Relaxed point defects in Cs3VO5 (P212121)

Each is one defect in a periodic cell, named by the atoms that it adds and removes. Nearby atoms may have rearranged, and its site needn't be the most stable one. Unless it was free, the lattice is the bulk crystal's, which may come from another functional.

One Cs vacancy (Cs23O40V8, charge -1), loosely relaxed in r2SCAN:
71
Lattice="0 9.3469 -6.7686 0 9.3469 6.7686 12.9107 0 0" pbc="T T T"
O 12.109 8.183 -5.837
O 3.809 7.366 -5.043
O 6.391 11.794 -4.536
O 1.342 10.148 -4.092
O 9.43 11.018 -4.089
Cs 1.127 6.507 -4.038
Cs 4.541 9.698 -3.537
V 7.759 11.779 -3.512
V 1.271 11.598 -3.218
Cs 10.988 13.707 -3.211
Cs 11.421 9.076 -3.07
Cs 7.666 7.538 -2.827
O 7.922 3.74 -2.669
O 2.978 12.318 -2.716
O 7.85 13.248 -2.661
O 7.435 10.523 -2.371
O 12.827 11.565 -2.153
O 10.244 6.527 -1.661
O 2.641 11.25 -1.741
O 10.23 15.983 -1.591
O 0.083 6.862 -1.305
O 0.067 16.259 -1.312
O 5.627 6.234 -1.046
O 5.566 15.04 -0.808
O 9.958 7.611 -0.688
Cs 5.353 12.03 -0.615
O 9.961 17.054 -0.592
Cs 1.664 4.379 -0.358
O 5.133 8.856 -0.413
Cs 1.527 13.775 -0.382
V 11.659 6.852 -0.216
Cs 1.918 8.996 -0.156
V 11.675 16.289 -0.182
Cs 1.974 18.338 -0.168
Cs 8.188 4.948 0.096
Cs 7.582 0.545 0.177
V 5.216 7.291 0.242
Cs 8.379 14.427 0.222
V 5.163 16.346 0.24
Cs 8.055 9.543 0.401
Cs 11.761 1.969 0.623
O 11.629 5.389 0.64
Cs 11.814 11.237 0.592
O 3.542 6.459 0.655
O 11.632 14.826 0.672
O 3.474 15.605 0.793
O 12.027 8.106 0.911
O 6.527 7.148 1.343
O 6.532 16.522 1.269
O 9.148 12.13 1.637
O 3.782 7.473 1.719
O 9.105 2.786 1.751
O 6.452 11.83 2.097
O 0.906 3.522 2.446
O 0.78 12.793 2.38
O 9.568 11.072 2.589
Cs 1.102 6.638 2.712
O 1.173 10.078 2.676
Cs 4.925 4.875 2.981
V 7.824 11.706 3.127
Cs 5.02 14.164 3.245
Cs 4.575 9.808 3.313
V 1.158 11.548 3.524
Cs 10.99 13.666 3.513
Cs 11.3 9.088 3.734
O 2.864 12.305 3.944
Cs 7.528 7.312 4.109
O 7.508 10.314 4.085
O 12.747 11.57 4.632
O 2.547 11.255 4.945
O 5.027 8.377 6.034

One V vacancy (Cs24O40V7, charge +1, atomic moments summing to 1.7 μB), loosely relaxed in r2SCAN:
71
Lattice="0 9.3469 -6.7686 0 9.3469 6.7686 12.9107 0 0" pbc="T T T"
Cs 7.887 9.635 -6.348
O 12.242 8.115 -5.819
O 3.691 7.432 -5.168
O 6.46 11.838 -4.648
Cs 1.123 6.328 -4.089
O 0.827 10.739 -4.14
O 9.534 11.081 -4.026
Cs 4.624 9.699 -3.592
V 7.798 11.78 -3.56
O 0.368 11.77 -3.39
Cs 10.873 13.801 -3.166
Cs 11.294 8.953 -3.089
O 3.045 12.228 -2.79
O 7.793 3.949 -2.745
Cs 7.574 7.331 -2.674
O 7.841 13.216 -2.654
O 7.42 10.485 -2.491
O 12.85 11.402 -2.127
O 3.093 11.468 -1.693
O 10.296 6.474 -1.558
O 10.199 16.093 -1.571
O 0.046 16.255 -1.387
O 0.105 6.861 -1.324
O 5.573 5.753 -0.871
O 5.647 15.259 -0.902
O 5.207 8.48 -0.755
Cs 5.311 2.75 -0.652
O 9.953 7.559 -0.604
Cs 5.692 12.233 -0.604
Cs 1.522 13.737 -0.568
O 10.04 17.168 -0.555
Cs 1.504 4.383 -0.321
Cs 1.974 9.057 -0.326
V 11.722 6.917 -0.185
V 11.71 16.292 -0.205
Cs 8.365 4.989 0.206
V 5.2 7.068 0.181
V 5.163 16.489 0.206
Cs 8.434 14.569 0.313
Cs 7.992 9.538 0.361
Cs 11.597 1.747 0.451
Cs 11.722 11.299 0.585
O 11.627 14.799 0.596
O 3.454 15.706 0.595
O 3.458 6.372 0.661
O 11.807 5.532 0.807
O 12.099 8.274 0.809
O 6.528 7.105 1.282
O 6.441 16.543 1.361
O 3.808 7.475 1.596
O 9.043 12.132 1.677
O 9.185 2.79 1.759
O 6.334 11.807 2.178
O 0.827 12.693 2.292
Cs 1.16 6.878 2.665
O 9.395 11.071 2.657
O 1.31 10.022 2.777
Cs 4.997 4.949 3.037
Cs 4.908 14.3 3.045
Cs 4.496 9.754 3.178
V 7.709 11.814 3.205
V 1.219 11.547 3.517
Cs 10.94 13.642 3.508
Cs 11.311 9.106 3.65
O 2.861 12.393 4.013
Cs 7.516 7.524 4.062
O 7.37 10.58 4.36
O 12.794 11.597 4.602
O 2.62 11.319 5.011
O 5.124 8.606 6.119
Cs 1.945 8.966 6.465

One V vacancy (Cs24O40V7, charge -1, atomic moments summing to 1.6 μB), loosely relaxed in r2SCAN:
71
Lattice="0 9.3469 -6.7686 0 9.3469 6.7686 12.9107 0 0" pbc="T T T"
Cs 7.997 9.65 -6.348
Cs 0.289 11.295 -4.75
O 6.42 11.881 -4.667
Cs 1.085 6.368 -4.166
O 9.476 11.055 -4.003
O 2.803 12.383 -3.876
Cs 4.565 9.587 -3.814
O 1.576 9.019 -3.723
V 7.747 11.769 -3.562
Cs 11.235 8.862 -3.051
Cs 10.885 13.69 -3.128
O 7.678 3.946 -2.755
Cs 7.522 7.344 -2.71
O 2.94 11.848 -2.565
O 7.804 13.166 -2.603
O 7.333 10.438 -2.543
O 12.555 11.394 -1.921
O 10.14 15.969 -1.613
O 10.137 6.453 -1.506
O 12.847 6.739 -1.361
O 12.852 16.14 -1.349
O 5.768 15.201 -1.014
O 5.525 5.887 -0.911
O 5.203 8.634 -0.848
Cs 1.786 9.108 -0.775
Cs 5.372 12.092 -0.781
Cs 1.34 13.593 -0.749
Cs 5.303 2.807 -0.595
O 9.822 7.549 -0.554
O 9.823 16.94 -0.535
Cs 1.524 4.54 -0.31
Cs 1.906 18.103 -0.34
V 11.61 6.911 -0.175
V 11.576 16.202 -0.188
V 5.15 7.237 0.108
V 5.222 16.385 0.115
Cs 8.36 14.354 0.226
Cs 8.307 5.03 0.3
Cs 7.978 9.654 0.278
O 3.551 15.478 0.406
O 3.39 6.621 0.513
O 12.069 8.298 0.726
O 11.523 14.75 0.683
Cs 11.783 11.21 0.798
O 11.682 5.588 0.88
O 12.056 17.457 0.875
O 6.44 7.259 1.257
O 6.469 16.448 1.303
O 3.717 16.542 1.435
O 3.719 7.717 1.456
O 9.135 2.777 1.797
O 9.07 12.075 1.794
O 6.329 11.784 2.087
O 0.906 12.643 2.452
Cs 1.059 6.988 2.651
O 9.342 11.014 2.797
O 1.994 4.236 2.908
Cs 4.871 5.057 2.986
Cs 4.841 14.243 3.011
O 1.202 9.984 3.151
V 7.636 11.801 3.208
Cs 4.451 9.763 3.251
Cs 10.937 13.638 3.638
V 1.225 11.572 3.76
Cs 7.546 7.54 4.01
Cs 11.31 9.336 4.17
O 2.922 12.338 4.204
O 7.231 10.593 4.372
O 12.838 11.773 4.847
O 2.664 11.293 5.234
O 5.137 8.521 6.062

One V vacancy (Cs24O40V7, charge -3), loosely relaxed in r2SCAN:
71
Lattice="0 9.3469 -6.7686 0 9.3469 6.7686 12.9107 0 0" pbc="T T T"
Cs 8.124 9.611 -6.423
O 3.814 7.334 -5.191
O 6.365 11.784 -4.729
Cs 1.08 6.532 -4.126
O 9.325 11.033 -4.083
O 1.479 9.327 -3.873
Cs 1.363 11.448 -3.871
V 7.676 11.836 -3.615
Cs 4.557 9.712 -3.503
Cs 11.075 13.515 -3.247
Cs 11.371 9.21 -3.111
Cs 7.508 7.44 -2.775
O 7.731 13.333 -2.811
O 7.686 3.823 -2.589
O 7.317 10.616 -2.44
O 3.6 12.305 -2.44
O 12.45 11.46 -1.904
O 10.209 15.937 -1.825
O 10.083 6.532 -1.706
O 3.138 11.249 -1.524
O 0.033 16.276 -1.415
O 12.8 6.849 -1.341
O 5.65 15.353 -1.075
O 5.57 5.717 -0.89
O 5.303 8.441 -0.876
O 9.715 7.623 -0.764
Cs 1.485 13.557 -0.823
O 9.928 16.952 -0.77
Cs 5.284 2.634 -0.631
Cs 1.714 9.165 -0.579
Cs 5.536 12.283 -0.563
Cs 1.18 4.39 -0.316
V 11.466 6.989 -0.263
V 11.624 16.18 -0.32
Cs 1.79 18.276 -0.138
Cs 8.454 14.407 0.035
V 5.165 7.075 0.1
V 5.228 16.492 0.145
Cs 8.327 5.011 0.247
Cs 7.943 9.609 0.321
O 3.368 6.467 0.428
O 11.525 14.66 0.432
Cs 11.736 11.398 0.627
O 3.568 15.623 0.554
O 11.423 5.612 0.707
O 11.821 8.324 0.761
O 11.998 17.317 0.894
O 6.563 16.438 1.239
O 6.435 7.138 1.273
O 3.71 7.535 1.405
O 9.076 2.766 1.706
O 8.919 12.175 1.758
O 6.223 11.75 2.28
Cs 1.004 6.953 2.534
O 0.885 12.84 2.49
O 1.256 4.215 2.611
O 9.317 11.074 2.673
O 1.292 10.108 2.769
Cs 4.674 4.9 2.923
Cs 4.835 14.263 3.065
Cs 4.413 9.631 3.219
V 7.624 11.742 3.27
V 1.223 11.583 3.607
Cs 10.947 13.636 3.554
Cs 11.288 9.209 3.754
Cs 7.545 7.35 3.936
O 2.926 12.3 4.144
O 7.352 10.426 4.351
O 12.78 11.578 4.656
O 2.596 11.222 5.117
O 5.133 8.664 6.16

One V vacancy (Cs24O40V7, charge -2, atomic moments summing to 0.8 μB), loosely relaxed in r2SCAN:
71
Lattice="0 9.3469 -6.7686 0 9.3469 6.7686 12.9107 0 0" pbc="T T T"
Cs 8.043 9.638 -6.37
O 6.43 11.845 -4.694
Cs 0.469 11.258 -4.414
Cs 1.057 6.354 -4.162
O 9.423 11.004 -4.041
O 2.941 12.506 -3.977
O 1.623 8.996 -3.759
Cs 4.544 9.63 -3.796
V 7.738 11.758 -3.574
Cs 11.205 8.945 -2.952
Cs 10.905 13.563 -3.036
O 7.644 3.942 -2.706
Cs 7.522 7.354 -2.709
O 3.36 12.148 -2.634
O 7.802 13.173 -2.639
O 7.321 10.452 -2.521
O 12.451 11.372 -1.89
O 10.141 15.946 -1.681
O 10.11 6.416 -1.497
O 12.826 6.743 -1.291
O 12.87 16.182 -1.34
O 5.798 15.232 -1.019
O 5.544 5.891 -0.904
O 5.22 8.637 -0.882
Cs 1.344 13.514 -0.882
Cs 1.695 9.163 -0.788
Cs 5.389 12.129 -0.745
Cs 5.258 2.808 -0.557
O 9.773 7.519 -0.56
O 9.86 16.956 -0.626
Cs 1.423 4.464 -0.232
V 11.57 16.179 -0.21
Cs 1.845 18.142 -0.217
V 11.558 6.902 -0.137
V 5.146 7.253 0.09
V 5.237 16.389 0.13
Cs 8.384 14.362 0.182
Cs 8.295 5.022 0.336
Cs 7.997 9.661 0.287
O 3.366 6.644 0.434
O 3.586 15.453 0.427
O 11.488 14.687 0.596
Cs 11.725 11.284 0.701
O 11.969 8.288 0.791
O 11.607 5.575 0.909
O 12 17.367 0.937
O 6.43 7.302 1.252
O 6.49 16.44 1.314
O 3.707 7.709 1.41
O 3.734 16.523 1.453
O 9.138 2.757 1.778
O 9.007 12.099 1.822
O 6.277 11.783 2.141
O 0.949 12.633 2.423
Cs 1.083 6.971 2.638
O 2.073 4.33 2.83
O 9.291 11.024 2.808
Cs 4.942 5.077 2.978
Cs 4.818 14.255 3.047
O 1.279 9.966 3.107
V 7.594 11.803 3.246
Cs 4.428 9.717 3.286
Cs 10.926 13.619 3.614
V 1.236 11.551 3.725
Cs 7.575 7.544 3.999
Cs 11.341 9.244 3.952
O 2.905 12.339 4.237
O 7.209 10.584 4.404
O 12.806 11.723 4.765
O 2.634 11.285 5.256
O 5.138 8.537 6.097

One V vacancy (Cs24O40V7, charge -4, atomic moments summing to 0.9 μB), loosely relaxed in r2SCAN:
71
Lattice="0 9.3469 -6.7686 0 9.3469 6.7686 12.9107 0 0" pbc="T T T"
Cs 8.123 9.582 -6.421
O 6.394 11.779 -4.747
Cs 1.053 6.378 -4.16
O 9.33 10.994 -4.101
Cs 1.343 11.451 -3.943
O 1.585 8.922 -3.75
V 7.702 11.832 -3.629
Cs 4.519 9.678 -3.506
Cs 11.132 13.554 -3.303
Cs 11.438 9.186 -3.099
O 7.799 13.342 -2.851
Cs 7.497 7.458 -2.84
O 7.662 3.796 -2.595
O 3.66 12.244 -2.463
O 7.339 10.635 -2.435
O 12.403 11.506 -1.878
O 10.224 15.934 -1.847
O 10.012 6.493 -1.745
O 3.167 11.247 -1.485
O 0.022 16.357 -1.367
O 12.713 6.812 -1.333
O 5.681 15.349 -1.156
Cs 1.503 13.617 -1.022
O 5.581 5.721 -0.911
O 5.413 8.452 -0.92
O 9.633 7.601 -0.831
O 9.889 16.945 -0.804
Cs 1.688 9.125 -0.707
Cs 5.299 2.633 -0.615
Cs 5.548 12.298 -0.574
V 11.371 6.99 -0.281
V 11.597 16.227 -0.303
Cs 1.188 4.477 -0.198
Cs 8.489 14.36 -0.024
Cs 1.815 18.246 -0.02
V 5.207 7.103 0.066
V 5.254 16.444 0.102
Cs 8.298 4.977 0.25
O 3.386 6.58 0.346
Cs 7.986 9.621 0.294
O 11.522 14.71 0.465
O 3.625 15.518 0.497
O 11.298 5.629 0.708
O 11.695 8.355 0.716
Cs 11.803 11.424 0.673
O 11.908 17.391 0.897
O 6.6 16.377 1.183
O 6.463 7.135 1.256
O 3.75 7.628 1.335
O 3.858 16.565 1.533
O 9.112 2.727 1.679
O 8.906 12.175 1.755
O 6.208 11.693 2.29
Cs 0.971 7.189 2.505
O 1.427 4.65 2.642
O 0.861 12.795 2.601
O 9.316 11.077 2.666
Cs 4.52 4.914 2.869
O 1.279 10.114 2.961
Cs 4.816 14.215 3.072
Cs 4.375 9.618 3.282
V 7.615 11.712 3.269
Cs 10.945 13.613 3.582
Cs 11.26 9.266 3.81
V 1.197 11.597 3.773
Cs 7.569 7.3 3.877
O 2.911 12.322 4.275
O 7.375 10.398 4.358
O 12.746 11.609 4.811
O 2.592 11.258 5.269
O 5.134 8.639 6.16

One O vacancy (Cs24O39V8, charge +2), loosely relaxed in r2SCAN:
71
Lattice="0 9.3469 -6.7686 0 9.3469 6.7686 12.9107 0 0" pbc="T T T"
Cs 7.829 9.669 -6.343
O 12.194 8.292 -5.737
O 3.659 7.456 -5.179
O 1.148 11.582 -4.948
O 6.385 11.78 -4.514
Cs 1.086 6.444 -3.976
O 9.539 11.179 -4.024
Cs 4.971 9.375 -3.573
V 7.774 11.749 -3.487
V 1.295 11.631 -3.311
Cs 10.738 13.935 -3.188
Cs 11.095 9.002 -3.051
O 7.785 3.998 -2.797
Cs 7.693 7.143 -2.707
O 2.798 12.406 -2.571
O 7.512 10.378 -2.475
O 12.792 11.701 -2.456
O 7.781 13.145 -2.526
O 2.74 10.933 -2.424
O 10.355 6.478 -1.527
O 10.183 16.129 -1.448
O 0.143 6.982 -1.246
O 0.018 16.324 -1.247
O 5.588 5.87 -0.909
O 5.603 15.161 -0.846
Cs 5.444 12.038 -0.651
Cs 5.29 2.837 -0.611
O 9.998 7.568 -0.582
O 5.133 8.584 -0.589
O 9.985 17.231 -0.472
Cs 1.53 4.435 -0.404
Cs 1.364 13.879 -0.277
V 11.753 6.937 -0.119
Cs 2.02 8.979 -0.076
V 11.671 16.413 -0.075
Cs 8.368 5.04 0.207
V 5.206 7.101 0.234
V 5.134 16.452 0.189
Cs 8.362 14.488 0.322
Cs 11.449 1.887 0.366
Cs 8.003 9.535 0.378
Cs 11.695 11.208 0.603
O 3.395 15.739 0.598
O 3.503 6.335 0.729
O 11.836 5.514 0.814
O 11.615 14.956 0.789
O 12.085 8.253 0.943
O 6.537 7.097 1.324
O 6.407 16.549 1.353
O 3.821 7.404 1.704
O 9.109 12.099 1.709
O 9.069 2.868 1.799
O 6.381 11.824 2.095
O 0.793 12.707 2.298
O 1.323 10.028 2.743
O 9.396 11.058 2.722
Cs 1.159 6.877 2.8
Cs 4.908 14.288 2.997
Cs 5.066 4.97 3.099
Cs 4.544 9.762 3.175
V 7.705 11.841 3.188
V 1.227 11.545 3.502
Cs 10.957 13.615 3.53
Cs 11.297 9.117 3.733
O 2.885 12.404 3.938
Cs 7.521 7.576 4.122
O 7.311 10.651 4.369
O 12.828 11.571 4.607
O 2.664 11.34 4.942
O 5.119 8.53 6.043
Cs 1.93 9.064 6.467

One O vacancy (Cs24O39V8, charge +1, atomic moments summing to 0.8 μB), loosely relaxed in r2SCAN:
71
Lattice="0 9.3469 -6.7686 0 9.3469 6.7686 12.9107 0 0" pbc="T T T"
Cs 7.846 9.654 -6.364
O 12.061 8.2 -5.7
O 3.671 7.437 -5.148
O 1.259 11.312 -4.878
O 6.388 11.802 -4.591
O 9.488 11.119 -4.052
Cs 1.065 6.437 -3.996
Cs 4.84 9.497 -3.609
V 7.748 11.752 -3.534
V 1.343 11.619 -3.221
Cs 10.821 13.835 -3.15
Cs 11.246 9.105 -2.982
O 7.774 3.991 -2.808
Cs 7.694 7.205 -2.726
O 2.87 12.539 -2.55
O 7.773 13.153 -2.58
O 7.44 10.406 -2.502
O 12.815 11.734 -2.324
O 2.842 11.104 -2.174
O 10.374 6.509 -1.559
O 10.156 16.085 -1.532
O 0.173 6.881 -1.231
O 12.903 16.361 -1.245
O 5.624 5.863 -0.918
O 5.595 15.219 -0.887
Cs 5.381 12.061 -0.686
Cs 5.298 2.821 -0.627
O 10.015 7.59 -0.604
O 5.167 8.577 -0.632
O 9.939 17.175 -0.547
Cs 1.373 13.868 -0.334
Cs 1.52 4.327 -0.242
Cs 2.029 8.981 -0.191
Cs 1.897 18.427 -0.188
V 11.763 6.916 -0.129
V 11.617 16.36 -0.108
Cs 8.402 5.051 0.199
V 5.236 7.107 0.211
V 5.133 16.47 0.198
Cs 8.002 9.568 0.332
Cs 8.334 14.464 0.267
Cs 11.567 1.851 0.487
Cs 11.755 11.247 0.589
O 3.418 15.723 0.614
O 3.535 6.351 0.7
O 11.553 14.866 0.693
O 11.771 5.509 0.826
O 12.119 8.247 0.906
O 6.569 7.12 1.301
O 6.414 16.535 1.353
O 3.845 7.43 1.676
O 9.088 12.098 1.693
O 9.088 2.846 1.773
O 6.352 11.832 2.077
O 0.795 12.754 2.347
O 1.31 10.066 2.734
O 9.364 11.046 2.705
Cs 1.168 6.906 2.818
Cs 4.893 14.297 3.011
Cs 5.027 4.949 3.08
Cs 4.522 9.779 3.191
V 7.679 11.839 3.167
V 1.217 11.568 3.528
Cs 10.949 13.62 3.516
Cs 11.287 9.12 3.718
O 2.875 12.413 3.991
Cs 7.502 7.571 4.102
O 7.285 10.649 4.351
O 12.81 11.574 4.627
O 2.646 11.319 4.968
O 5.096 8.579 6.098

One interstitial Cs atom (Cs25O40V8, charge +1), loosely relaxed in r2SCAN:
73
Lattice="0 9.3469 -6.7686 0 9.3469 6.7686 12.9107 0 0" pbc="T T T"
Cs 7.882 9.703 -6.432
O 3.549 7.853 -5.581
O 6.198 11.769 -4.526
O 0.717 12.308 -4.355
Cs 1.134 6.941 -4.202
O 9.29 11.119 -4.08
V 7.576 11.775 -3.496
O 1.28 9.807 -3.416
Cs 4.499 9.623 -3.284
Cs 11.102 4.381 -3.142
Cs 11.233 9.122 -3.142
V 1.127 11.424 -2.919
Cs 10.764 13.587 -2.923
O 7.841 4.038 -2.685
Cs 7.556 7.491 -2.676
O 2.758 12.381 -2.62
O 7.62 13.206 -2.587
O 7.296 10.481 -2.391
O 12.704 11.602 -1.871
O 10.181 6.698 -1.694
O 12.782 15.691 -1.598
O 2.601 11.376 -1.534
O 0.012 7.074 -1.401
O 10.161 16.059 -1.43
Cs 1.697 4.73 -0.952
O 5.48 6.001 -0.953
Cs 5.461 2.919 -0.687
O 9.959 7.75 -0.663
O 5.647 15.174 -0.743
Cs 5.353 12.155 -0.597
O 5.028 8.678 -0.404
O 9.996 17.126 -0.409
V 11.637 6.908 -0.282
V 11.774 16.297 -0.317
Cs 1.889 8.97 -0.057
Cs 1.479 13.688 -0.126
V 5.172 16.573 0.142
Cs 8.392 5.171 0.192
O 12.618 17.703 0.224
O 11.651 5.318 0.346
V 5.112 7.136 0.297
Cs 7.97 9.648 0.44
Cs 11.418 2.274 0.461
Cs 8.378 14.548 0.452
Cs 1.952 1.053 0.631
O 3.464 15.834 0.596
O 3.444 6.312 0.757
Cs 11.783 11.057 0.779
O 11.755 15.157 0.926
O 12.028 7.96 1.019
O 6.458 7.086 1.362
O 6.344 16.728 1.385
O 8.898 2.897 1.8
O 3.693 7.346 1.796
O 9.261 12.182 1.811
O 6.537 11.994 2.063
Cs 0.858 5.894 2.414
O 0.793 12.744 2.52
O 1.297 10.032 2.793
O 9.537 11.144 2.84
Cs 4.748 9.855 2.931
Cs 4.997 14.371 2.928
Cs 4.883 4.941 3.163
V 7.821 11.929 3.213
V 1.342 11.522 3.593
O 3.109 12.277 3.761
Cs 11.444 9.081 3.853
Cs 7.547 7.434 4.094
O 7.345 10.672 4.286
O 0.163 11.537 4.848
O 2.905 11.318 4.878
Cs 2.266 7.977 4.965
O 5.27 8.521 5.812

One interstitial V atom (Cs24O40V9, charge +1), loosely relaxed in r2SCAN:
73
Lattice="0 9.3469 -6.7686 0 9.3469 6.7686 12.9107 0 0" pbc="T T T"
Cs 8.118 9.604 -6.35
O 12.002 8.113 -5.801
O 3.782 7.346 -5.198
O 6.508 11.665 -4.56
Cs 1.095 6.211 -4.262
O 1.393 10.469 -4.302
O 9.465 10.91 -3.862
Cs 4.495 9.553 -3.501
V 7.784 11.701 -3.415
Cs 4.86 5.161 -3.307
V 1.343 11.783 -3.243
Cs 10.993 13.677 -3.075
Cs 11.757 9.101 -2.982
O 3.057 12.612 -2.958
Cs 7.869 7.638 -2.908
O 7.822 13.222 -2.658
O 7.787 3.852 -2.443
O 7.343 10.54 -2.22
O 0.134 11.53 -2.028
O 2.414 6.166 -1.881
O 2.873 11.55 -1.942
O 10.205 15.975 -1.687
O 12.681 6.476 -1.442
O 0.026 16.295 -1.315
O 5.466 7.728 -1.233
O 10.099 7.537 -0.855
O 5.731 15.293 -0.945
V 1.537 6.984 -0.724
O 9.967 17.085 -0.731
Cs 5.399 2.373 -0.568
Cs 5.445 12.404 -0.521
Cs 1.502 13.879 -0.533
V 11.621 16.276 -0.219
Cs 1.913 18.265 -0.173
O 4.912 5.296 0.001
V 11.731 6.905 -0.003
Cs 2.095 3.834 0.079
V 4.752 6.986 0.111
O 10.663 8.466 0.157
Cs 8.411 14.499 0.234
V 5.247 16.484 0.215
Cs 1.933 10.236 0.337
Cs 8.223 4.899 0.373
O 2.993 7.452 0.387
Cs 11.359 11.621 0.41
Cs 7.746 9.472 0.473
O 11.546 14.762 0.566
O 3.563 15.615 0.572
Cs 11.807 1.894 0.708
O 0.25 7.652 0.723
O 11.213 5.599 0.875
O 6.541 16.517 1.349
O 5.652 7.464 1.49
O 9.232 2.652 1.916
O 8.989 12.245 1.858
O 6.307 11.898 2.299
O 0.779 12.322 2.294
O 0.737 3.778 2.645
O 9.368 11.094 2.721
Cs 5.237 4.869 2.982
Cs 1.689 6.692 3.031
O 1.324 9.746 3.103
Cs 4.572 9.674 3.239
V 7.681 11.82 3.322
Cs 11.375 8.941 3.487
V 1.219 11.352 3.66
Cs 11.017 13.521 3.733
O 2.893 12.178 3.988
Cs 7.553 7.529 4.093
O 7.36 10.465 4.34
O 12.855 11.516 4.791
O 2.742 11.113 5.014
O 5.181 8.618 6.158

One interstitial V atom (Cs24O40V9, charge +3), loosely relaxed in r2SCAN:
73
Lattice="0 9.3469 -6.7686 0 9.3469 6.7686 12.9107 0 0" pbc="T T T"
Cs 8.395 9.356 -6.268
O 12.054 8.323 -5.993
O 3.857 7.416 -5.233
Cs 1.133 6.69 -4.103
O 1.304 10.253 -4.046
O 9.425 11.253 -4.012
V 7.738 12.012 -3.683
Cs 4.209 9.676 -3.609
Cs 11.147 4.364 -3.121
Cs 11.455 9.164 -3.134
O 6.923 10.694 -3.07
V 1.242 11.69 -3.145
Cs 11.048 13.646 -3.135
Cs 7.553 7.702 -2.73
O 2.952 12.404 -2.633
O 7.551 3.659 -2.505
O 7.918 13.189 -2.545
O 12.844 11.592 -2.032
O 10.195 6.688 -1.815
O 2.66 11.342 -1.66
O 10.409 15.875 -1.706
O 0 6.999 -1.38
O 0.203 16.228 -1.28
Cs 5.617 1.84 -0.981
O 5.028 8.085 -1.021
O 9.817 7.711 -0.809
Cs 5.406 12.22 -0.755
O 10 16.937 -0.773
O 5.868 15.104 -0.695
Cs 1.558 4.6 -0.424
V 11.553 7.013 -0.326
Cs 1.701 9.102 -0.293
O 5.23 5.249 -0.206
Cs 1.485 13.741 -0.211
V 11.748 16.306 -0.235
Cs 8.526 5.087 0.004
V 4.971 7.068 0.313
V 5.35 16.443 0.257
Cs 8.559 14.46 0.352
O 11.505 5.553 0.536
Cs 8.169 9.529 0.605
O 3.606 15.674 0.561
Cs 11.954 2.062 0.667
Cs 11.818 11.336 0.724
O 11.707 14.925 0.743
O 11.874 8.288 0.784
V 5.069 3.928 0.921
O 3.496 7.169 1.119
O 6.226 7.396 1.39
O 6.614 16.619 1.409
O 8.964 2.699 1.61
O 3.675 3.951 1.739
O 6.428 3.421 1.844
O 9.157 12.174 1.888
O 6.456 11.911 1.986
O 0.79 3.614 2.565
Cs 0.695 6.693 2.551
O 0.946 12.947 2.576
Cs 4.406 9.789 2.67
O 1.349 10.215 2.699
O 9.527 11.123 2.849
V 7.712 11.758 3.142
Cs 4.978 14.312 3.073
V 1.373 11.648 3.61
Cs 11.449 9.248 3.87
Cs 3.944 5.967 3.992
Cs 7.651 7.22 4.041
O 7.278 10.275 3.971
O 3.127 12.322 4.018
O 0.109 11.62 4.774
O 2.858 11.258 5.004
O 5.307 8.42 5.96
Cs 1.943 9.024 6.509

One interstitial V atom (Cs24O40V9, charge -1), loosely relaxed in r2SCAN:
73
Lattice="0 9.3469 -6.7686 0 9.3469 6.7686 12.9107 0 0" pbc="T T T"
V 10.806 7.977 -5.51
O 3.855 7.633 -5.115
O 10.103 9.311 -4.739
O 11.919 7.112 -4.574
O 5.871 12.099 -4.595
O 0.739 12.371 -4.46
V 7.392 12.109 -3.775
O 1.49 9.855 -3.571
Cs 1.584 6.665 -3.529
Cs 4.555 9.765 -3.442
Cs 11.043 4.657 -3.191
Cs 10.746 12.989 -3.194
V 1.294 11.478 -3.095
Cs 7.911 7.836 -2.973
O 7.538 13.585 -2.891
O 2.854 12.503 -2.764
O 7.432 10.77 -2.669
O 7.769 3.78 -2.541
Cs 11.568 9.137 -2.352
O 0.067 11.605 -1.914
O 2.792 11.495 -1.669
O 10.167 6.638 -1.338
O 0.139 16.374 -1.276
V 11.447 15.793 -1.216
O 12.899 6.662 -1.108
O 5.524 6.059 -0.957
O 5.517 15.25 -0.836
Cs 5.305 2.902 -0.665
Cs 5.392 12.248 -0.726
O 5.04 8.773 -0.606
O 11.375 14.236 -0.562
O 10.213 16.893 -0.412
O 9.877 7.613 -0.256
Cs 1.58 13.939 -0.284
Cs 1.544 4.311 -0.229
Cs 1.834 9.079 -0.152
V 11.615 6.778 0.031
Cs 1.781 18.524 0.095
Cs 7.81 0.389 0.182
V 5.089 7.273 0.185
Cs 8.271 14.448 0.194
V 5.159 16.596 0.178
Cs 8.188 5.181 0.264
Cs 7.885 9.706 0.349
Cs 11.249 2.303 0.356
O 3.384 6.485 0.582
Cs 11.824 11.558 0.737
O 3.439 15.908 0.719
O 11.549 5.313 0.873
O 12.15 8.045 1.072
O 6.524 16.669 1.232
O 6.373 7.29 1.331
O 3.624 7.547 1.592
O 8.62 2.697 1.79
O 9.151 12.285 1.77
O 6.447 11.962 2.064
O 0.901 13.134 2.497
O 1.301 10.429 2.559
O 9.513 11.164 2.675
Cs 0.912 6.257 2.777
Cs 5.153 14.457 3.03
Cs 4.565 9.762 3.14
Cs 4.753 5.27 3.174
V 7.763 11.805 3.17
V 1.302 11.814 3.527
Cs 11.574 9.302 3.635
Cs 7.923 7.288 3.871
O 10.881 6.397 3.96
O 3.03 12.502 4.027
O 7.382 10.387 4.065
O 12.904 11.749 4.644
O 2.707 11.359 4.929
O 5.066 8.65 6.005
